Relaxed structures: F-43m BeSe(100) on Fm-3m MgS(100)

2 cells of BeSe(100) on 2 of MgS(100), with [001] along [001]; the film is strained by +0.5% and +0.5% in the plane and −0.3% along its normal. The learned potential PET-MAD placed the film on the substrate, for up to three pairs of terminations. DFT then relaxed up to 6 Å on each side of the interface, with the rest of the substrate held and the rest of the film rigid, and the same atoms of each slab alone.

The interface (14 Be, 14 Mg, 14 S and 14 Se atoms), relaxed in r2SCAN+rVV10:
56
Lattice="3.6629 3.6629 0 -3.6629 3.6629 0 0 0 48" pbc="T T F"
S -1.833 5.491 7.086
S 1.83 5.491 7.086
Mg -0.003 3.662 7.27
Mg 3.66 3.662 7.27
Mg 1.831 1.831 9.698
Mg 1.831 5.494 9.698
S -0.001 3.66 9.778
S -0.001 7.323 9.778
Mg 0 0 12.342
S -1.831 1.832 12.342
S 1.831 1.831 12.342
Mg 0 3.663 12.342
S 0 0 14.932
Mg -1.831 1.831 14.932
Mg 1.831 1.831 14.932
S 0 3.663 14.932
Mg 0 0 17.522
S -1.831 1.831 17.522
S 1.831 1.831 17.522
Mg 0 3.663 17.522
S 0 0.032 20.112
S 0 3.634 20.112
Mg -1.796 5.496 20.144
Mg 1.789 5.496 20.092
S -1.734 5.497 22.641
Mg 0.026 0.119 22.699
Mg 0.026 3.549 22.699
S 1.786 5.497 22.809
Be 0.74 5.497 24.633
Se 0.275 3.598 25.412
Se -3.388 3.733 25.412
Be 2.125 3.624 26.699
Be -1.538 3.706 26.699
Se -1.545 1.834 27.965
Se -1.551 5.497 28.002
Be 0.274 1.834 29.266
Be 0.293 5.497 29.263
Se -3.379 3.665 30.543
Se 0.284 3.665 30.543
Be -1.547 3.665 31.828
Be 2.116 3.665 31.828
Se -1.547 1.834 33.112
Se -1.547 5.497 33.112
Be 0.284 1.834 34.397
Be 0.284 5.497 34.397
Se -3.379 3.665 35.681
Se 0.284 3.665 35.681
Be -1.547 3.667 36.95
Be 2.116 3.666 36.961
Se -1.548 1.842 38.233
Se -1.548 5.492 38.236
Be 0.282 1.836 39.536
Be 0.285 5.498 39.538
Se -3.544 3.667 40.867
Be -1.551 3.667 40.937
Se 0.444 3.666 40.869

The strained slab of F-43m BeSe(100) alone (14 Be and 14 Se atoms), relaxed in r2SCAN+rVV10:
28
Lattice="3.6629 3.6629 0 -3.6629 3.6629 0 0 0 28.8" pbc="T T F"
Se 0.288 3.502 6.642
Se -3.378 3.828 6.64
Be 0.299 5.497 6.581
Be -1.545 3.665 7.967
Be 2.119 3.662 7.969
Se -1.552 1.832 9.273
Se -1.539 5.494 9.274
Be 0.286 1.834 10.546
Be 0.286 5.497 10.556
Se -3.377 3.665 11.824
Se 0.286 3.665 11.824
Be -1.546 3.665 13.109
Be 2.117 3.665 13.109
Se -1.546 1.833 14.393
Se -1.546 5.496 14.393
Be 0.285 1.833 15.678
Be 0.286 5.496 15.678
Se -3.377 3.665 16.962
Se 0.286 3.665 16.962
Be -1.546 3.667 18.232
Be 2.117 3.666 18.242
Se -1.547 1.842 19.514
Se -1.546 5.491 19.517
Be 0.283 1.835 20.818
Be 0.286 5.497 20.819
Se -3.543 3.667 22.148
Be -1.55 3.666 22.219
Se 0.445 3.665 22.151

The interface (14 Be, 14 Mg, 14 S and 14 Se atoms), relaxed in r2SCAN+rVV10:
56
Lattice="3.6629 3.6629 0 -3.6629 3.6629 0 0 0 50.4" pbc="T T F"
S -1.833 5.491 6.865
S 1.83 5.491 6.865
Mg -0.003 3.662 7.048
Mg 3.66 3.662 7.048
Mg 1.831 1.831 9.476
Mg 1.831 5.494 9.476
S -0.001 3.66 9.556
S -0.001 7.323 9.556
Mg 0 0 12.12
S -1.831 1.832 12.12
S 1.831 1.831 12.12
Mg 0 3.663 12.12
S 0 0 14.71
Mg -1.831 1.831 14.71
Mg 1.831 1.831 14.71
S 0 3.663 14.71
Mg 0 0 17.3
S -1.831 1.831 17.3
S 1.831 1.831 17.3
Mg 0 3.663 17.3
S 0.001 0.001 19.874
Mg -1.831 1.833 19.931
Mg 1.832 1.833 19.931
S 0.001 3.664 19.862
Mg 0.001 3.665 22.345
Mg 0.001 0.002 22.394
S -1.831 1.833 22.543
S 1.832 1.833 22.543
Se -3.658 3.663 25.432
Be -2.266 3.667 26.93
Be 2.275 3.667 26.93
Se -1.827 1.835 28.096
Se -1.827 5.498 28.096
Be 0.005 1.857 29.393
Be 0.005 5.476 29.393
Se -3.658 3.667 30.661
Se 0.005 3.667 30.677
Be -1.827 3.667 31.948
Be 1.836 3.667 31.948
Se -1.827 1.835 33.233
Se -1.827 5.498 33.233
Be 0.005 1.835 34.517
Be 0.005 5.498 34.517
Se -3.658 3.667 35.802
Se 0.005 3.667 35.802
Be -1.827 3.667 37.086
Be 1.836 3.667 37.086
Se -1.827 1.836 38.348
Se 1.834 1.835 38.371
Be -0.024 1.836 39.636
Be 0.03 5.499 39.634
Se 0.001 0.004 40.928
Se 0.003 3.669 40.93
Be 1.834 3.188 42.081
Be -1.83 4.144 42.079
Se 1.832 1.834 43.625

The strained slab of F-43m BeSe(100) alone (14 Be and 14 Se atoms), relaxed in r2SCAN+rVV10:
28
Lattice="3.6629 3.6629 0 -3.6629 3.6629 0 0 0 32" pbc="T T F"
Se -3.657 3.663 6.878
Be -2.296 3.664 8.41
Be 2.307 3.664 8.41
Se -1.825 1.832 9.577
Se -1.825 5.495 9.576
Be 0.006 1.861 10.876
Be 0.006 5.472 10.876
Se -3.657 3.667 12.144
Se 0.006 3.667 12.163
Be -1.825 3.669 13.43
Be 1.837 3.669 13.43
Se -1.825 1.838 14.715
Se 1.838 1.838 14.715
Be 0.006 1.838 15.999
Be 0.006 5.5 15.999
Se 0.006 0.006 17.284
Se 0.006 3.669 17.284
Be -1.825 3.669 18.568
Be 1.837 3.669 18.568
Se -1.826 1.838 19.831
Se 1.835 1.838 19.854
Be -0.022 1.839 21.118
Be 0.031 5.502 21.117
Se 0.003 0.007 22.41
Se 0.004 3.671 22.412
Be 1.836 3.191 23.564
Be -1.829 4.146 23.562
Se 1.833 1.836 25.108
